Relaxed structures from a DFT study of Ge at the Σ5 (310)[001] symmetric tilt grain boundary in bcc Mo

They can include metastable forms and reference structures, such as a clean host or a free molecule. Learned potentials proposed many of the starting structures, and made any amorphous part.

A slab (GeMo130), relaxed in r2SCAN with the first 15 atoms held:
131
Lattice="7.8769 4.9818 0 -7.8769 4.9818 0 0 0 37.72" pbc="T T F"
Mo -1.161 1.522 17.173
Mo 1.989 1.522 17.173
Mo -2.737 6.504 17.173
Mo 0.414 6.504 17.173
Mo 3.565 6.504 17.173
Mo -4.721 4.457 18.357
Mo -1.57 4.457 18.357
Mo 1.581 4.457 18.357
Mo 4.732 4.457 18.357
Mo 0.005 9.439 18.357
Mo -1.973 1.498 19.564
Mo 1.178 1.498 19.564
Mo -3.548 6.48 19.564
Mo -0.397 6.48 19.564
Mo 2.754 6.48 19.564
Mo -2.822 3.408 6.492
Mo 0.328 3.408 6.492
Mo 3.479 3.408 6.492
Mo -1.247 8.39 6.492
Mo 1.904 8.389 6.492
Mo -1.25 1.571 7.282
Mo 1.9 1.571 7.282
Mo -2.826 6.553 7.282
Mo 0.325 6.553 7.282
Mo 3.476 6.553 7.282
Mo -4.402 4.505 8.245
Mo -1.252 4.505 8.245
Mo 1.899 4.505 8.245
Mo 5.05 4.505 8.245
Mo 0.324 9.487 8.245
Mo -2.824 2.499 9.289
Mo 0.327 2.499 9.289
Mo 3.477 2.499 9.289
Mo -1.249 7.481 9.289
Mo 1.902 7.481 9.289
Mo -5.976 5.487 10.256
Mo -2.825 5.487 10.256
Mo 0.325 5.487 10.256
Mo 3.476 5.487 10.256
Mo 6.627 5.487 10.256
Mo -4.398 3.505 11.27
Mo -1.248 3.505 11.27
Mo 1.903 3.505 11.27
Mo 5.054 3.505 11.27
Mo 0.328 8.487 11.27
Mo 0.321 1.515 12.264
Mo -4.405 6.497 12.265
Mo -1.254 6.497 12.265
Mo 1.897 6.497 12.265
Mo 5.047 6.497 12.264
Mo -5.981 4.506 13.257
Mo -2.83 4.506 13.257
Mo 0.321 4.506 13.257
Mo 3.471 4.506 13.257
Mo 6.622 4.506 13.257
Mo -1.252 2.52 14.248
Mo 1.899 2.52 14.248
Mo -2.827 7.502 14.249
Mo 0.323 7.501 14.248
Mo 3.474 7.502 14.248
Mo 0.328 0.511 15.246
Mo -4.398 5.493 15.247
Mo -1.247 5.493 15.247
Mo 1.904 5.493 15.247
Mo 5.055 5.493 15.247
Mo -2.84 3.52 16.249
Mo 0.31 3.52 16.249
Mo 3.461 3.52 16.249
Mo -1.265 8.502 16.249
Mo 1.886 8.502 16.249
Mo -3.457 3.493 20.469
Mo -0.306 3.493 20.467
Mo 2.845 3.493 20.467
Mo -1.881 8.475 20.47
Mo 1.27 8.474 20.468
Mo -0.319 0.48 21.474
Mo -5.046 5.462 21.474
Mo -1.895 5.462 21.474
Mo 1.256 5.462 21.476
Mo 4.406 5.462 21.474
Mo -1.888 2.492 22.483
Mo 1.263 2.493 22.486
Mo -3.464 7.474 22.483
Mo -0.312 7.474 22.485
Mo 2.837 7.474 22.485
Mo -6.611 4.477 23.463
Mo -3.46 4.478 23.462
Mo -0.308 4.477 23.462
Mo 2.841 4.476 23.462
Mo 5.993 4.478 23.463
Mo -0.308 1.485 24.458
Mo -5.038 6.467 24.458
Mo -1.887 6.468 24.457
Mo 1.266 6.47 24.466
Mo 4.417 6.468 24.458
Mo -5.043 3.486 25.464
Mo -1.89 3.483 25.456
Mo 1.258 3.484 25.466
Mo 4.407 3.483 25.456
Mo -0.317 8.467 25.464
Mo -6.618 5.471 26.462
Mo -3.468 5.475 26.454
Mo -0.316 5.475 26.457
Mo 2.833 5.475 26.457
Mo 5.986 5.476 26.455
Mo -3.471 2.472 27.45
Mo -1.879 7.454 27.45
Mo -0.317 2.483 27.46
Mo 2.843 2.483 27.461
Mo 1.264 7.454 27.476
Mo -5.033 4.453 28.442
Mo -1.893 4.468 28.41
Mo 1.264 4.47 28.437
Mo 4.42 4.468 28.41
Mo -0.315 9.434 28.442
Mo -1.895 1.487 29.463
Mo 1.263 1.472 29.465
Mo -3.457 6.469 29.463
Mo -0.31 6.466 29.501
Mo 2.835 6.466 29.502
Mo -3.46 3.525 30.411
Mo -0.355 3.532 30.446
Mo 2.873 3.533 30.447
Mo -1.899 8.505 30.412
Mo 1.259 8.509 30.451
Mo -1.946 5.387 31.233
Mo 4.473 5.385 31.232
Mo -0.298 0.467 31.26
Mo -5.057 5.449 31.261
Mo 1.261 5.386 31.258
Ge 1.261 2.406 32.17

A slab (GeMo129), relaxed in r2SCAN with the first 15 atoms held:
130
Lattice="7.8769 4.9818 0 -7.8769 4.9818 0 0 0 37.72" pbc="T T F"
Mo -1.161 1.522 17.173
Mo 1.989 1.522 17.173
Mo -2.737 6.504 17.173
Mo 0.414 6.504 17.173
Mo 3.565 6.504 17.173
Mo -4.721 4.457 18.357
Mo -1.57 4.457 18.357
Mo 1.581 4.457 18.357
Mo 4.732 4.457 18.357
Mo 0.005 9.439 18.357
Mo -1.973 1.498 19.564
Mo 1.178 1.498 19.564
Mo -3.548 6.48 19.564
Mo -0.397 6.48 19.564
Mo 2.754 6.48 19.564
Ge 1.898 8.47 6.44
Mo 0.318 3.387 6.486
Mo 3.479 3.388 6.487
Mo -2.866 3.457 6.499
Mo -1.219 8.438 6.497
Mo 1.896 1.525 7.241
Mo -1.265 1.595 7.293
Mo 0.301 6.516 7.344
Mo 3.49 6.513 7.344
Mo -2.819 6.577 7.293
Mo -1.263 4.504 8.234
Mo 1.897 4.48 8.228
Mo 5.054 4.503 8.235
Mo -4.381 4.533 8.294
Mo 0.295 9.515 8.293
Mo 1.898 7.493 9.23
Mo -2.832 2.484 9.295
Mo 0.322 2.504 9.28
Mo 3.472 2.504 9.281
Mo -1.248 7.465 9.295
Mo -5.979 5.491 10.268
Mo -2.822 5.488 10.27
Mo 0.318 5.49 10.273
Mo 3.479 5.49 10.274
Mo 6.619 5.488 10.269
Mo -4.401 3.508 11.274
Mo -1.248 3.509 11.264
Mo 1.901 3.507 11.265
Mo 5.05 3.509 11.264
Mo 0.325 8.489 11.274
Mo 1.896 6.502 12.241
Mo 0.32 1.518 12.262
Mo -4.408 6.501 12.263
Mo -1.25 6.498 12.274
Mo 5.039 6.497 12.273
Mo -5.982 4.503 13.261
Mo -2.833 4.505 13.257
Mo 0.321 4.503 13.263
Mo 3.47 4.503 13.263
Mo 6.624 4.507 13.257
Mo -1.251 2.521 14.249
Mo -2.829 7.502 14.248
Mo 0.323 7.499 14.249
Mo 3.473 7.5 14.249
Mo 1.899 2.518 14.251
Mo 0.329 0.511 15.246
Mo -4.397 5.492 15.247
Mo 1.904 5.494 15.244
Mo -1.246 5.493 15.254
Mo 5.053 5.491 15.254
Mo -2.84 3.52 16.249
Mo 0.311 3.519 16.248
Mo 3.461 3.52 16.249
Mo -1.265 8.502 16.248
Mo 1.886 8.502 16.25
Mo -3.455 3.495 20.467
Mo -0.304 3.495 20.467
Mo 2.846 3.494 20.467
Mo -1.88 8.477 20.467
Mo 1.271 8.477 20.467
Mo -0.319 0.483 21.474
Mo -5.045 5.465 21.474
Mo -1.894 5.465 21.474
Mo 1.257 5.465 21.473
Mo 4.407 5.465 21.474
Mo -1.888 2.497 22.485
Mo 1.263 2.497 22.485
Mo -3.463 7.479 22.485
Mo -0.312 7.479 22.485
Mo 2.838 7.479 22.485
Mo -6.61 4.483 23.461
Mo -3.459 4.483 23.461
Mo -0.308 4.483 23.461
Mo 2.843 4.483 23.461
Mo 5.993 4.483 23.461
Mo -0.309 1.493 24.459
Mo -5.035 6.475 24.459
Mo -1.884 6.475 24.459
Mo 1.267 6.475 24.459
Mo 4.417 6.475 24.459
Mo -5.042 3.491 25.462
Mo -1.891 3.491 25.462
Mo 1.259 3.491 25.462
Mo 4.41 3.491 25.462
Mo -0.316 8.473 25.462
Mo -6.617 5.478 26.452
Mo -3.466 5.478 26.452
Mo -0.316 5.478 26.452
Mo 2.835 5.478 26.452
Mo 5.986 5.478 26.452
Mo -3.462 2.478 27.462
Mo -0.311 2.478 27.462
Mo 2.84 2.478 27.462
Mo -1.886 7.46 27.462
Mo 1.265 7.46 27.462
Mo -5.037 4.474 28.43
Mo -1.886 4.474 28.43
Mo 1.265 4.474 28.43
Mo 4.416 4.474 28.43
Mo -0.31 9.456 28.43
Mo -1.887 1.499 29.476
Mo 1.264 1.499 29.476
Mo -3.462 6.481 29.476
Mo -0.311 6.481 29.476
Mo 2.839 6.481 29.476
Mo -3.467 3.547 30.438
Mo -0.317 3.547 30.438
Mo 2.834 3.547 30.438
Mo -1.892 8.529 30.438
Mo 1.259 8.529 30.438
Mo -0.312 0.402 31.228
Mo -5.038 5.384 31.228
Mo -1.888 5.384 31.228
Mo 1.263 5.384 31.228
Mo 4.414 5.384 31.228

A slab (GeMo129), relaxed in r2SCAN with the first 15 atoms held:
130
Lattice="7.8769 4.9818 0 -7.8769 4.9818 0 0 0 37.72" pbc="T T F"
Mo -1.161 1.522 17.173
Mo 1.989 1.522 17.173
Mo -2.737 6.504 17.173
Mo 0.414 6.504 17.173
Mo 3.565 6.504 17.173
Mo -4.721 4.457 18.357
Mo -1.57 4.457 18.357
Mo 1.581 4.457 18.357
Mo 4.732 4.457 18.357
Mo 0.005 9.439 18.357
Mo -1.973 1.498 19.564
Mo 1.178 1.498 19.564
Mo -3.548 6.48 19.564
Mo -0.397 6.48 19.564
Mo 2.754 6.48 19.564
Mo 0.362 3.383 6.477
Mo 3.429 3.386 6.478
Mo -2.804 3.49 6.521
Mo -1.282 8.472 6.519
Mo -1.221 1.585 7.307
Mo 1.894 1.572 7.285
Mo -2.868 6.567 7.307
Mo 0.235 6.54 7.386
Mo 3.553 6.537 7.386
Mo -1.268 4.519 8.238
Mo 1.893 4.514 8.229
Mo 5.054 4.518 8.238
Mo -4.397 4.512 8.271
Mo 0.306 9.494 8.271
Mo 1.896 7.498 9.222
Mo -2.842 2.486 9.295
Mo 0.325 2.514 9.292
Mo 3.467 2.515 9.293
Mo -1.242 7.467 9.294
Mo -5.98 5.482 10.25
Mo -2.837 5.488 10.258
Mo 0.323 5.501 10.292
Mo 3.469 5.501 10.293
Mo 6.629 5.487 10.257
Mo -4.411 3.506 11.272
Mo -1.254 3.51 11.265
Mo 1.899 3.509 11.267
Mo 5.053 3.511 11.265
Mo 0.331 8.488 11.272
Mo 1.893 6.499 12.246
Mo 0.32 1.518 12.263
Mo -4.412 6.5 12.263
Mo -1.255 6.5 12.275
Mo 5.04 6.5 12.274
Mo -5.985 4.507 13.26
Mo -2.833 4.511 13.253
Mo 0.317 4.503 13.263
Mo 3.469 4.503 13.263
Mo 6.619 4.512 13.253
Mo -1.252 2.523 14.25
Mo 1.897 2.518 14.249
Mo -2.833 7.504 14.248
Mo 0.318 7.501 14.246
Mo 3.474 7.502 14.246
Mo 0.327 0.512 15.246
Mo -4.397 5.494 15.247
Mo 1.903 5.496 15.245
Mo -1.246 5.494 15.253
Mo 5.052 5.493 15.253
Mo -2.841 3.522 16.246
Mo 0.31 3.521 16.248
Mo 3.461 3.522 16.248
Mo -1.264 8.503 16.246
Mo 1.886 8.503 16.25
Mo -3.455 3.494 20.467
Mo -0.304 3.494 20.469
Mo 2.847 3.493 20.468
Mo -1.879 8.475 20.468
Mo 1.272 8.476 20.467
Mo -0.316 0.481 21.474
Mo -5.042 5.463 21.477
Mo -1.892 5.463 21.475
Mo 1.26 5.463 21.473
Mo 4.409 5.463 21.474
Mo -1.883 2.493 22.483
Mo 1.268 2.493 22.485
Mo -3.459 7.475 22.485
Mo -0.308 7.475 22.483
Mo 2.844 7.476 22.486
Mo -6.602 4.478 23.462
Mo -3.454 4.478 23.462
Mo -0.302 4.479 23.463
Mo 2.849 4.478 23.463
Mo 5.999 4.479 23.462
Mo -0.302 1.488 24.457
Mo -5.027 6.471 24.466
Mo -1.875 6.47 24.458
Mo 1.276 6.468 24.458
Mo 4.423 6.468 24.459
Mo -5.033 3.486 25.466
Mo -1.885 3.484 25.456
Mo 1.269 3.487 25.464
Mo 4.42 3.487 25.464
Mo -0.305 8.466 25.456
Mo -6.606 5.476 26.457
Mo -3.457 5.476 26.457
Mo -0.304 5.477 26.455
Mo 2.846 5.473 26.462
Mo 5.996 5.477 26.454
Mo -0.29 2.474 27.45
Mo -1.883 7.455 27.45
Mo -3.445 2.485 27.461
Mo 2.852 2.473 27.476
Mo 1.272 7.466 27.46
Mo -5.024 4.471 28.438
Mo -1.867 4.47 28.41
Mo 1.274 4.454 28.442
Mo 4.433 4.455 28.442
Mo -0.304 9.451 28.411
Mo -1.866 1.489 29.463
Mo 1.281 1.486 29.5
Mo -3.451 6.467 29.501
Mo -0.304 6.47 29.463
Mo 2.854 6.456 29.465
Mo -3.412 3.535 30.447
Mo -0.307 3.524 30.412
Mo -1.868 8.508 30.411
Mo 1.236 8.516 30.446
Mo 2.851 3.529 30.451
Mo -0.354 0.407 31.233
Mo -1.81 5.386 31.232
Mo -5.023 5.39 31.257
Mo 1.295 5.45 31.26
Mo 4.413 5.451 31.26
Ge 2.854 7.39 32.17
